Relaxed structures from a DFT study of Ti in place of Al at the 180° domain wall on (10-10) in wurtzite AlN

They can include metastable forms and reference structures, such as a clean host or a free molecule. Learned potentials proposed many of the starting structures, and made any amorphous part.

The defect with the wall at one place (Al107N108Ti, charge +1), relaxed in r2SCAN+rVV10:
216
Lattice="9.9454 0 0 0 9.3111 0 -0.0006 1.5534 24.2525" pbc="T T T"
N 2.709 2.242 0.939
N 7.682 2.242 0.94
N 2.709 5.346 0.94
N 7.681 5.346 0.941
N 2.709 8.449 0.939
N 7.682 8.449 0.94
Al 4.63 2.242 0.952
Al 9.601 2.242 0.953
Al 4.63 5.346 0.952
Al 9.601 5.346 0.955
Al 4.63 8.449 0.952
Al 9.601 8.449 0.953
N 0.24 0.69 1.813
Al 2.128 0.69 1.806
N 5.213 0.69 1.812
Al 7.1 0.69 1.807
N 0.24 3.793 1.813
Al 2.128 3.794 1.806
N 5.213 3.793 1.813
Al 7.1 3.793 1.807
N 0.241 6.898 1.813
Al 2.128 6.897 1.806
N 5.213 6.898 1.813
Al 7.1 6.898 1.807
N 2.72 0.69 3.601
Al 4.616 0.69 3.611
N 7.693 0.69 3.602
Al 9.589 0.69 3.611
N 2.72 3.794 3.601
Al 4.616 3.794 3.611
N 7.693 3.794 3.602
Al 9.589 3.794 3.612
N 2.72 6.898 3.601
Al 4.616 6.898 3.611
N 7.693 6.898 3.602
Al 9.589 6.898 3.612
N 0.234 2.242 4.497
Al 2.13 2.242 4.49
N 5.207 2.242 4.497
Al 7.102 2.242 4.49
N 0.234 5.346 4.497
Al 2.13 5.346 4.49
N 5.207 5.346 4.497
Al 7.103 5.346 4.49
N 0.234 8.45 4.497
Al 2.13 8.45 4.49
N 5.207 8.45 4.497
Al 7.102 8.45 4.49
N 2.727 2.242 6.286
Al 4.614 2.242 6.295
N 7.7 2.242 6.286
Al 9.587 2.242 6.295
N 2.727 5.346 6.285
Al 4.614 5.346 6.295
N 7.7 5.346 6.286
Al 9.587 5.346 6.294
N 2.727 8.45 6.285
Al 4.614 8.45 6.295
N 7.7 8.45 6.286
Al 9.587 8.45 6.294
Al 2.144 0.69 7.149
Al 7.116 0.69 7.15
Al 2.144 3.794 7.149
Al 7.116 3.794 7.15
Al 2.144 6.898 7.149
Al 7.116 6.898 7.149
N 0.224 0.69 7.158
N 5.196 0.69 7.159
N 0.224 3.794 7.158
N 5.196 3.794 7.159
N 0.224 6.898 7.157
N 5.196 6.898 7.159
Al 0.322 0.691 9.03
N 2.241 0.691 9.032
Al 5.294 0.691 9.032
N 7.214 0.691 9.032
Al 0.322 3.794 9.03
N 2.241 3.794 9.032
Al 5.294 3.794 9.032
N 7.214 3.794 9.032
Al 0.321 6.898 9.028
N 2.241 6.898 9.031
Al 5.294 6.898 9.032
N 7.213 6.898 9.031
Al 2.825 2.243 9.886
N 4.712 2.243 9.906
Al 7.796 2.243 9.886
N 9.684 2.242 9.904
Al 2.824 5.347 9.886
N 4.712 5.346 9.906
Al 7.796 5.347 9.886
N 9.684 5.347 9.903
Al 2.824 8.449 9.886
N 4.712 8.45 9.906
Al 7.796 8.45 9.886
N 9.684 8.449 9.903
Al 0.341 2.243 11.685
N 2.235 2.243 11.695
Al 5.313 2.243 11.691
N 7.208 2.243 11.695
N 2.234 5.347 11.694
Al 5.313 5.348 11.69
N 7.207 5.347 11.694
Al 0.341 5.35 11.683
Al 0.341 8.446 11.683
N 2.234 8.449 11.694
Al 5.313 8.449 11.691
N 7.207 8.449 11.694
Al 2.827 3.796 12.572
N 4.723 3.795 12.591
Al 7.794 3.796 12.573
N 9.694 3.796 12.583
Al 2.825 6.898 12.579
N 4.722 6.898 12.591
Al 7.795 6.898 12.578
N 9.694 6.898 12.589
Al 2.827 10 12.572
N 4.723 10.002 12.591
Al 7.794 10 12.573
N 9.694 10 12.583
Al 0.349 3.823 14.348
Al 0.349 9.974 14.348
N 2.239 3.795 14.382
Al 5.312 3.801 14.373
N 7.211 3.798 14.38
Al 0.341 6.899 14.369
N 2.236 6.898 14.383
Al 5.314 6.898 14.374
N 7.213 6.898 14.382
N 2.239 10.002 14.382
Al 5.312 9.995 14.373
N 7.211 9.999 14.38
Al 2.842 2.243 15.244
N 9.689 2.243 15.243
N 4.732 2.243 15.282
Al 7.762 2.243 15.255
N 4.726 5.347 15.279
Al 7.796 5.35 15.272
N 9.699 5.345 15.28
Al 2.833 5.351 15.271
Al 2.833 8.446 15.271
N 4.726 8.45 15.279
Al 7.796 8.447 15.272
N 9.699 8.451 15.28
Ti 0.302 2.243 17.071
N 2.232 2.244 17.07
Al 5.32 2.243 17.071
N 7.239 2.243 17.07
N 2.24 5.346 17.07
N 7.212 5.349 17.069
Al 0.35 5.378 17.06
Al 5.312 5.352 17.067
Al 0.35 8.42 17.06
Al 5.312 8.445 17.067
N 7.212 8.448 17.069
N 2.24 8.45 17.07
Al 2.843 3.82 17.984
N 4.732 3.792 17.966
Al 7.762 3.811 17.979
N 9.688 3.825 17.987
Al 2.833 6.899 17.974
N 4.726 6.898 17.968
Al 7.796 6.899 17.973
N 9.697 6.898 17.972
Al 2.843 9.979 17.984
N 4.733 10.005 17.967
Al 7.762 9.987 17.98
N 9.688 9.972 17.988
Al 0.347 3.804 19.808
N 2.238 3.795 19.759
Al 5.31 3.796 19.775
N 7.21 3.795 19.764
Al 0.34 6.899 19.774
N 2.237 6.899 19.759
Al 5.312 6.899 19.768
N 7.211 6.899 19.759
Al 0.347 9.993 19.809
N 2.238 10.002 19.759
Al 5.309 10.002 19.775
N 7.21 10.002 19.764
Al 2.833 2.243 20.663
N 4.724 2.243 20.657
Al 7.797 2.243 20.664
N 9.696 2.243 20.657
N 4.723 5.347 20.656
Al 2.831 5.352 20.664
Al 7.797 5.351 20.664
N 9.694 5.351 20.663
Al 2.831 8.446 20.664
Al 7.797 8.447 20.664
N 9.694 8.446 20.663
N 4.723 8.45 20.656
N 2.225 2.243 22.443
N 7.2 2.243 22.445
N 2.226 5.347 22.445
N 7.199 5.347 22.446
N 2.226 8.45 22.445
N 7.199 8.45 22.446
Al 0.339 2.243 22.474
Al 5.312 2.243 22.467
Al 0.339 5.35 22.473
Al 5.311 5.347 22.466
Al 0.339 8.448 22.473
Al 5.311 8.45 22.466
Al 2.809 3.795 23.321
N 4.728 3.795 23.318
Al 7.78 3.796 23.322
N 9.7 3.796 23.32
Al 2.809 6.899 23.322
N 4.728 6.899 23.319
Al 7.779 6.899 23.324
N 9.699 6.899 23.323
Al 2.809 10.002 23.321
N 4.728 10.002 23.319
Al 7.78 10.002 23.322
N 9.7 10.002 23.32

The defect with the wall at one place (Al107N108Ti, charge +1), relaxed in r2SCAN+rVV10:
216
Lattice="9.9454 0 0 0 9.3111 0 -0.0006 1.5534 24.2525" pbc="T T T"
N 2.727 2.241 0.939
Al 4.646 2.241 0.94
N 7.7 2.241 0.939
Al 9.619 2.241 0.936
N 2.727 5.345 0.94
Al 4.646 5.345 0.94
N 7.699 5.345 0.94
Al 9.619 5.345 0.938
N 2.727 8.448 0.94
Al 4.646 8.449 0.94
N 7.699 8.449 0.94
Al 9.619 8.449 0.938
N 0.257 0.69 1.81
Al 2.144 0.69 1.794
N 5.229 0.689 1.814
Al 7.116 0.69 1.794
N 0.257 3.792 1.81
Al 2.144 3.792 1.794
N 5.229 3.793 1.814
Al 7.116 3.793 1.794
N 0.256 6.897 1.812
Al 2.144 6.897 1.794
N 5.228 6.897 1.815
Al 7.116 6.897 1.794
N 2.733 0.69 3.601
Al 4.627 0.691 3.598
N 7.706 0.69 3.602
Al 9.6 0.693 3.591
N 2.733 3.792 3.601
Al 4.627 3.792 3.598
N 7.706 3.792 3.602
Al 9.6 3.789 3.591
N 2.732 6.897 3.602
Al 4.627 6.897 3.598
N 7.705 6.897 3.603
Al 9.599 6.897 3.593
N 0.245 2.241 4.497
Al 2.145 2.241 4.486
N 5.217 2.241 4.499
Al 7.115 2.241 4.487
N 0.246 5.343 4.491
Al 2.146 5.343 4.481
N 5.217 5.345 4.499
Al 7.113 5.343 4.48
N 5.217 8.449 4.499
N 0.246 8.451 4.491
Al 2.146 8.45 4.481
Al 7.113 8.45 4.48
N 2.727 2.241 6.29
Al 4.625 2.241 6.282
N 7.703 2.241 6.291
Al 9.599 2.241 6.277
N 2.728 5.342 6.288
Al 4.628 5.339 6.28
N 7.7 5.345 6.29
Al 9.59 5.317 6.256
N 7.7 8.449 6.29
N 2.728 8.452 6.288
Al 4.627 8.455 6.28
Al 9.59 8.477 6.256
N 0.241 0.689 7.189
Al 2.143 0.693 7.18
N 5.213 0.69 7.188
Al 7.107 0.694 7.179
N 0.241 3.794 7.189
Al 2.143 3.79 7.18
N 5.213 3.793 7.187
Al 7.107 3.789 7.179
N 0.251 6.897 7.151
Al 2.177 6.897 7.163
N 5.207 6.897 7.19
Al 7.097 6.897 7.152
N 2.727 0.693 8.977
Al 4.627 0.695 8.975
N 7.699 0.69 8.979
Al 9.589 0.72 8.968
N 2.727 3.791 8.977
Al 4.627 3.788 8.975
N 7.699 3.794 8.979
Al 9.589 3.763 8.968
N 2.7 6.897 8.979
Al 4.62 6.897 8.979
N 7.707 6.897 8.979
Ti 9.636 6.897 8.98
N 0.243 2.242 9.881
Al 2.144 2.242 9.882
N 5.213 2.242 9.877
Al 7.106 2.242 9.883
N 0.251 5.315 9.896
Al 2.177 5.33 9.888
N 5.206 5.348 9.875
Al 7.096 5.321 9.893
N 5.207 8.446 9.875
N 0.251 8.48 9.896
Al 2.177 8.465 9.888
Al 7.096 8.473 9.893
N 2.728 2.242 11.668
Al 4.627 2.242 11.677
N 7.702 2.242 11.667
Al 9.599 2.242 11.682
N 2.729 5.345 11.672
Al 4.63 5.345 11.684
N 7.701 5.345 11.668
Al 9.592 5.336 11.717
N 2.729 8.45 11.672
Al 4.63 8.45 11.684
N 7.701 8.45 11.668
Al 9.592 8.458 11.717
N 0.245 3.789 12.572
Al 2.142 3.79 12.573
N 5.216 3.793 12.564
Al 7.108 3.789 12.572
N 0.243 6.897 12.566
Al 2.142 6.897 12.572
N 5.215 6.897 12.565
Al 7.106 6.897 12.572
N 0.245 10.006 12.572
Al 2.142 10.005 12.573
N 5.216 10.002 12.564
Al 7.108 10.006 12.572
N 2.741 3.793 14.355
Al 4.629 3.793 14.375
N 7.714 3.794 14.353
Al 9.601 3.791 14.382
N 2.74 6.897 14.354
Al 4.628 6.897 14.376
N 7.714 6.897 14.352
Al 9.601 6.897 14.383
N 2.741 10.002 14.355
Al 4.629 10.002 14.375
N 7.714 10.001 14.353
Al 9.601 10.004 14.382
N 0.24 2.242 15.232
Al 2.16 2.242 15.232
N 5.212 2.242 15.227
Al 7.13 2.242 15.231
N 0.24 5.345 15.228
Al 2.16 5.345 15.231
N 5.212 5.346 15.227
Al 7.13 5.345 15.23
N 0.24 8.45 15.228
Al 2.16 8.45 15.231
N 5.212 8.449 15.227
Al 7.13 8.45 15.23
Al 0.34 2.242 17.116
N 2.259 2.242 17.102
Al 5.311 2.242 17.113
N 7.231 2.242 17.101
Al 0.339 5.346 17.114
N 2.259 5.346 17.101
Al 5.311 5.346 17.113
N 7.231 5.346 17.1
Al 0.339 8.45 17.114
N 2.259 8.45 17.101
Al 5.311 8.45 17.113
N 7.231 8.45 17.1
Al 2.84 3.794 17.968
N 4.728 3.794 17.974
Al 7.812 3.794 17.967
N 9.7 3.794 17.974
Al 2.84 6.898 17.968
N 4.727 6.898 17.973
Al 7.812 6.898 17.967
N 9.7 6.898 17.974
Al 2.84 10.001 17.968
N 4.728 10.001 17.974
Al 7.812 10.001 17.967
N 9.7 10.001 17.974
Al 0.351 3.794 19.773
N 2.247 3.794 19.763
Al 5.324 3.794 19.772
N 7.22 3.794 19.762
Al 0.351 6.898 19.772
N 2.247 6.898 19.762
Al 5.324 6.898 19.772
N 7.22 6.898 19.762
Al 0.351 10.001 19.773
N 2.247 10.001 19.763
Al 5.324 10.001 19.772
N 7.22 10.001 19.762
Al 2.838 2.242 20.651
N 4.734 2.242 20.658
Al 7.81 2.242 20.651
N 9.706 2.242 20.657
Al 2.838 5.346 20.651
N 4.734 5.346 20.658
Al 7.81 5.346 20.651
N 9.706 5.346 20.657
Al 2.838 8.45 20.651
N 4.734 8.45 20.658
Al 7.81 8.45 20.651
N 9.706 8.45 20.658
N 2.24 2.243 22.446
N 7.213 2.242 22.446
N 2.24 5.346 22.446
N 7.213 5.346 22.446
N 2.24 8.45 22.447
N 7.213 8.45 22.446
Al 0.353 2.242 22.455
Al 5.326 2.242 22.455
Al 0.353 5.346 22.455
Al 5.326 5.346 22.455
Al 0.353 8.45 22.455
Al 5.326 8.45 22.456
Al 2.824 3.794 23.309
N 4.744 3.794 23.319
Al 7.796 3.794 23.309
N 9.716 3.794 23.317
Al 2.824 6.898 23.31
N 4.744 6.898 23.32
Al 7.796 6.898 23.31
N 9.716 6.898 23.319
Al 2.824 10.002 23.31
N 4.744 10.002 23.32
Al 7.796 10.002 23.309
N 9.716 10.002 23.319

The defect with the wall at one place (Al107N108Ti, charge +1), relaxed in r2SCAN+rVV10:
216
Lattice="9.9454 0 0 0 9.3111 0 -0.0006 1.5534 24.2525" pbc="T T T"
N 2.713 2.242 0.938
Al 4.632 2.242 0.942
N 7.685 2.242 0.938
Al 9.605 2.242 0.941
N 2.713 5.346 0.938
Al 4.632 5.346 0.942
N 7.685 5.346 0.938
Al 9.605 5.346 0.941
N 2.712 8.45 0.938
Al 4.632 8.45 0.942
N 7.685 8.45 0.938
Al 9.605 8.45 0.942
N 0.243 0.69 1.81
Al 2.13 0.691 1.796
N 5.215 0.69 1.811
Al 7.103 0.69 1.796
N 0.243 3.794 1.809
Al 2.13 3.794 1.795
N 5.215 3.794 1.811
Al 7.102 3.794 1.796
N 0.243 6.898 1.81
Al 2.13 6.898 1.796
N 5.215 6.898 1.811
Al 7.103 6.898 1.796
N 2.722 0.691 3.6
Al 4.618 0.691 3.601
N 7.695 0.691 3.6
Al 9.59 0.691 3.599
N 2.722 3.794 3.599
Al 4.618 3.794 3.601
N 7.694 3.794 3.599
Al 9.59 3.794 3.598
N 2.722 6.898 3.6
Al 4.618 6.898 3.601
N 7.695 6.898 3.6
Al 9.59 6.897 3.599
N 0.235 2.243 4.493
Al 2.132 2.243 4.479
N 5.208 2.242 4.496
Al 7.103 2.243 4.479
N 0.235 5.345 4.493
Al 2.131 5.345 4.479
N 5.208 5.346 4.496
Al 7.103 5.346 4.479
N 0.235 8.45 4.494
Al 2.131 8.45 4.478
N 5.208 8.45 4.496
Al 7.104 8.45 4.479
N 2.728 2.244 6.283
Al 4.616 2.244 6.286
N 7.7 2.243 6.283
Al 9.586 2.246 6.28
N 2.728 5.345 6.283
Al 4.616 5.344 6.286
N 7.7 5.346 6.283
Al 9.586 5.343 6.28
N 2.729 8.45 6.283
Al 4.617 8.45 6.285
N 7.7 8.45 6.285
Al 9.586 8.45 6.281
N 0.226 0.693 7.149
Al 2.149 0.692 7.134
Al 7.113 0.692 7.138
Al 2.144 3.794 7.142
Al 7.116 3.794 7.143
N 0.226 6.896 7.148
Al 2.149 6.897 7.134
Al 7.113 6.897 7.138
N 5.194 0.691 7.159
N 0.222 3.794 7.157
N 5.196 3.794 7.16
N 5.194 6.898 7.159
Al 0.327 0.719 9.003
N 2.239 0.692 9.03
Al 5.295 0.697 9.027
N 7.216 0.695 9.028
Al 0.32 3.795 9.024
N 2.238 3.795 9.032
Al 5.297 3.795 9.028
N 7.217 3.795 9.03
Al 0.327 6.871 9.003
N 2.239 6.897 9.03
Al 5.295 6.892 9.027
N 7.216 6.895 9.028
Al 2.829 2.247 9.887
N 4.714 2.243 9.906
Al 7.793 2.246 9.889
N 9.685 2.243 9.909
Al 2.829 5.343 9.887
N 4.714 5.346 9.906
Al 7.793 5.343 9.889
N 9.685 5.347 9.909
Al 2.838 8.45 9.857
N 4.719 8.45 9.909
Al 7.763 8.45 9.872
N 9.676 8.45 9.866
N 2.237 2.243 11.694
Al 5.311 2.249 11.696
N 7.208 2.246 11.693
Al 0.35 2.274 11.689
Al 0.35 5.316 11.689
N 2.237 5.347 11.694
Al 5.311 5.341 11.696
N 7.208 5.344 11.693
Ti 0.302 8.45 11.699
N 2.227 8.45 11.694
Al 5.319 8.45 11.698
N 7.235 8.45 11.693
Al 2.829 3.795 12.597
N 4.723 3.795 12.592
Al 7.791 3.795 12.596
N 9.693 3.795 12.597
Al 2.839 6.874 12.607
N 4.729 6.902 12.59
Al 7.758 6.883 12.602
N 9.686 6.869 12.613
Al 2.839 10.027 12.607
N 4.729 9.999 12.59
Al 7.758 10.018 12.602
N 9.686 10.032 12.613
Al 0.34 3.795 14.397
N 2.236 3.795 14.382
Al 5.312 3.795 14.391
N 7.21 3.795 14.383
Al 0.348 6.89 14.432
N 2.237 6.898 14.383
Al 5.31 6.898 14.398
N 7.209 6.898 14.387
Al 0.348 10.012 14.432
N 2.237 10.003 14.383
Al 5.31 10.003 14.398
N 7.209 10.003 14.387
Al 2.828 2.248 15.293
N 4.722 2.244 15.279
Al 7.794 2.247 15.293
N 9.693 2.248 15.287
Al 2.827 5.342 15.293
N 4.722 5.346 15.279
Al 7.793 5.343 15.293
N 9.693 5.342 15.287
Al 2.829 8.451 15.293
N 4.723 8.451 15.28
Al 7.794 8.451 15.292
N 9.695 8.451 15.281
Al 0.337 2.246 17.09
N 2.233 2.244 17.072
Al 5.309 2.244 17.082
N 7.206 2.244 17.073
Al 0.337 5.344 17.09
N 2.233 5.347 17.072
Al 5.309 5.347 17.082
N 7.206 5.347 17.073
Al 0.337 8.451 17.09
N 2.233 8.451 17.071
Al 5.31 8.451 17.084
N 7.207 8.451 17.072
Al 2.823 3.795 17.977
N 4.72 3.795 17.968
Al 7.793 3.795 17.978
N 9.691 3.795 17.972
Al 2.823 6.899 17.976
N 4.72 6.899 17.967
Al 7.794 6.898 17.976
N 9.692 6.898 17.968
Al 2.823 10.003 17.976
N 4.72 10.002 17.967
Al 7.794 10.003 17.976
N 9.692 10.003 17.968
Al 0.334 3.795 19.772
N 2.232 3.795 19.761
Al 5.306 3.795 19.768
N 7.204 3.795 19.761
Al 0.334 6.899 19.77
N 2.232 6.899 19.76
Al 5.306 6.899 19.768
N 7.205 6.899 19.76
Al 0.334 10.003 19.77
N 2.232 10.003 19.759
Al 5.306 10.003 19.768
N 7.205 10.003 19.76
Al 2.824 2.243 20.655
N 4.718 2.243 20.655
Al 7.796 2.243 20.655
N 9.691 2.243 20.656
Al 2.824 5.347 20.655
N 4.718 5.347 20.655
Al 7.796 5.347 20.655
N 9.691 5.348 20.656
Al 2.824 8.451 20.655
N 4.719 8.451 20.655
Al 7.796 8.451 20.655
N 9.691 8.451 20.655
N 2.225 2.243 22.444
N 7.198 2.243 22.445
N 2.225 5.347 22.444
N 7.198 5.347 22.445
N 2.225 8.451 22.444
N 7.198 8.451 22.444
Al 0.338 2.243 22.458
Al 5.31 2.244 22.457
Al 0.338 5.348 22.458
Al 5.31 5.347 22.457
Al 0.338 8.451 22.457
Al 5.31 8.451 22.457
Al 2.809 3.795 23.312
N 4.729 3.795 23.317
Al 7.781 3.795 23.313
N 9.701 3.795 23.317
Al 2.809 6.899 23.312
N 4.729 6.899 23.317
Al 7.781 6.899 23.313
N 9.701 6.899 23.317
Al 2.809 10.003 23.313
N 4.729 10.003 23.317
Al 7.781 10.003 23.313
N 9.701 10.003 23.317

The defect with the wall at one place (Al107N108Ti, charge +1), relaxed in r2SCAN+rVV10:
216
Lattice="9.9454 0 0 0 9.3111 0 -0.0006 1.5534 24.2525" pbc="T T T"
N 2.714 2.242 0.938
Al 4.633 2.242 0.941
N 7.686 2.242 0.938
Al 9.606 2.242 0.94
N 2.714 5.346 0.938
Al 4.633 5.346 0.941
N 7.686 5.346 0.938
Al 9.606 5.346 0.94
N 2.714 8.449 0.939
Al 4.633 8.449 0.941
N 7.686 8.449 0.938
Al 9.606 8.449 0.941
N 0.244 0.69 1.81
Al 2.132 0.69 1.797
N 5.217 0.69 1.811
Al 7.104 0.69 1.797
N 0.245 3.794 1.809
Al 2.132 3.794 1.796
N 5.217 3.794 1.811
Al 7.104 3.794 1.796
N 0.245 6.898 1.81
Al 2.132 6.898 1.797
N 5.217 6.898 1.811
Al 7.104 6.898 1.797
N 2.724 0.69 3.6
Al 4.619 0.69 3.6
N 7.696 0.69 3.6
Al 9.591 0.691 3.597
N 2.724 3.794 3.599
Al 4.619 3.794 3.599
N 7.696 3.794 3.599
Al 9.591 3.794 3.595
N 2.724 6.898 3.6
Al 4.619 6.898 3.6
N 7.696 6.898 3.6
Al 9.591 6.897 3.597
N 0.238 2.243 4.492
Al 2.137 2.243 4.484
N 5.21 2.242 4.496
Al 7.108 2.243 4.484
N 0.238 5.345 4.492
Al 2.137 5.345 4.484
N 5.21 5.346 4.496
Al 7.108 5.345 4.484
N 0.238 8.45 4.493
Al 2.136 8.45 4.484
N 5.21 8.45 4.496
Al 7.108 8.45 4.484
N 2.724 2.243 6.287
Al 4.622 2.244 6.281
N 7.696 2.243 6.286
Al 9.593 2.247 6.272
N 2.724 5.345 6.287
Al 4.622 5.345 6.281
N 7.696 5.346 6.286
Al 9.593 5.341 6.272
N 2.722 8.45 6.288
Al 4.621 8.45 6.281
N 7.695 8.45 6.287
Al 9.593 8.45 6.275
N 0.238 0.693 7.174
Al 2.134 0.693 7.161
N 5.206 0.69 7.185
Al 7.1 0.692 7.161
N 0.235 3.794 7.183
Al 2.131 3.794 7.167
N 5.209 3.794 7.184
Al 7.103 3.794 7.168
N 0.238 6.895 7.174
Al 2.134 6.896 7.161
N 5.206 6.898 7.185
Al 7.1 6.897 7.161
Al 9.578 0.724 8.943
Al 9.578 6.865 8.943
N 2.729 0.691 8.973
Al 4.623 0.694 8.975
N 7.701 0.693 8.968
N 2.729 3.794 8.971
Al 4.617 3.794 8.973
N 7.702 3.794 8.972
Al 9.588 3.794 8.97
N 2.729 6.897 8.973
Al 4.623 6.895 8.975
N 7.701 6.896 8.968
N 0.228 2.242 9.848
Al 2.152 2.246 9.834
N 5.194 2.243 9.848
Al 7.112 2.246 9.834
N 0.228 5.346 9.848
Al 2.153 5.343 9.834
N 5.194 5.346 9.848
Al 7.112 5.343 9.834
N 0.22 8.45 9.803
Al 2.172 8.45 9.808
Al 7.117 8.45 9.82
N 5.2 8.45 9.855
N 2.244 2.244 11.72
Al 5.292 2.247 11.721
N 7.214 2.246 11.717
Al 0.332 2.275 11.717
Al 0.332 5.314 11.717
N 2.244 5.346 11.72
Al 5.292 5.342 11.721
N 7.214 5.343 11.717
Ti 0.261 8.45 11.708
N 2.206 8.45 11.722
Al 5.318 8.45 11.725
N 7.27 8.45 11.709
Al 2.83 3.795 12.594
N 4.714 3.795 12.596
Al 7.791 3.795 12.591
N 9.682 3.795 12.602
Al 2.832 6.877 12.603
N 4.717 6.906 12.591
Al 7.766 6.878 12.6
N 9.679 6.856 12.618
Al 2.832 10.023 12.603
N 4.717 9.994 12.591
Al 7.766 10.023 12.6
N 9.679 10.044 12.618
Al 0.339 3.795 14.403
N 2.233 3.795 14.383
Al 5.313 3.795 14.396
N 7.208 3.795 14.383
Al 0.348 6.888 14.436
N 2.236 6.898 14.385
Al 5.308 6.898 14.402
N 7.205 6.898 14.387
Al 0.348 10.012 14.436
N 2.236 10.002 14.385
Al 5.308 10.002 14.402
N 7.205 10.003 14.387
Al 2.824 2.248 15.292
N 4.72 2.243 15.279
Al 7.791 2.247 15.292
N 9.691 2.248 15.29
Al 2.824 5.341 15.292
N 4.72 5.346 15.279
Al 7.791 5.343 15.292
N 9.691 5.342 15.29
Al 2.826 8.45 15.293
N 4.721 8.45 15.281
Al 7.79 8.45 15.291
N 9.693 8.45 15.28
Al 0.336 2.246 17.092
N 2.232 2.243 17.073
Al 5.308 2.243 17.083
N 7.205 2.243 17.074
Al 0.336 5.344 17.092
N 2.232 5.347 17.073
Al 5.308 5.346 17.083
N 7.205 5.346 17.074
Al 0.335 8.45 17.091
N 2.232 8.45 17.072
Al 5.309 8.45 17.085
N 7.206 8.45 17.072
Al 2.822 3.795 17.977
N 4.718 3.795 17.968
Al 7.792 3.795 17.978
N 9.69 3.795 17.974
Al 2.822 6.898 17.976
N 4.719 6.899 17.968
Al 7.793 6.898 17.976
N 9.691 6.898 17.969
Al 2.822 10.003 17.976
N 4.719 10.002 17.968
Al 7.793 10.003 17.976
N 9.691 10.003 17.969
Al 0.333 3.795 19.773
N 2.232 3.795 19.761
Al 5.306 3.795 19.769
N 7.204 3.795 19.762
Al 0.333 6.899 19.77
N 2.232 6.899 19.76
Al 5.306 6.899 19.768
N 7.204 6.899 19.761
Al 0.333 10.003 19.77
N 2.232 10.002 19.76
Al 5.306 10.003 19.768
N 7.204 10.002 19.761
Al 2.824 2.243 20.655
N 4.718 2.243 20.655
Al 7.796 2.243 20.655
N 9.691 2.243 20.657
Al 2.824 5.347 20.655
N 4.718 5.347 20.655
Al 7.796 5.347 20.655
N 9.691 5.347 20.657
Al 2.824 8.451 20.655
N 4.718 8.451 20.655
Al 7.796 8.451 20.655
N 9.691 8.451 20.656
N 2.225 2.243 22.445
N 7.198 2.243 22.445
N 2.225 5.347 22.445
N 7.198 5.347 22.445
N 2.225 8.451 22.445
N 7.198 8.451 22.445
Al 0.338 2.243 22.457
Al 5.31 2.243 22.457
Al 0.338 5.347 22.457
Al 5.31 5.347 22.457
Al 0.338 8.451 22.457
Al 5.311 8.451 22.457
Al 2.809 3.795 23.313
N 4.729 3.795 23.317
Al 7.782 3.795 23.312
N 9.701 3.795 23.317
Al 2.81 6.899 23.313
N 4.729 6.899 23.317
Al 7.782 6.899 23.312
N 9.702 6.899 23.317
Al 2.809 10.003 23.313
N 4.729 10.003 23.317
Al 7.782 10.003 23.313
N 9.701 10.002 23.317
